Relaxed surfaces of Ga3Hf10C6SnPb (P3m1)

Miller indices refer to the conventional cell with roughly a = 3.3 Å, c = 36.2 Å. A slab's termination, or an adsorbate's site, needn't be the most stable one. Unless it was free, the lattice is the bulk crystal's, which may come from another functional.

A (0001) slab (6 C, 3 Ga, 10 Hf, 1 Pb and 1 Sn atoms), relaxed in PBEsol with the first 15 atoms held:
21
Lattice="3.2733 0 0 -1.6367 2.8348 0 0 0 48.3534" pbc="T T F"
Hf 0 1.89 12.545
C 1.637 0.945 13.92
Hf 0 0 15.079
Ga 0 1.89 17.318
Hf 0 0 19.537
C 1.637 0.945 20.774
Hf 0 1.89 22.007
Ga 0 0 24.235
Hf 0 1.89 26.462
C 1.637 0.945 27.696
Hf 0 0 28.933
Ga 0 1.89 31.15
Hf 0 0 33.384
C 1.637 0.945 34.546
Hf 0 1.89 35.924
Pb 0 1.89 7.334
Hf 1.637 0.945 10.016
C 0 0 11.17
C 0 0 37.294
Hf 1.637 0.945 38.455
Sn 0 1.89 41.028
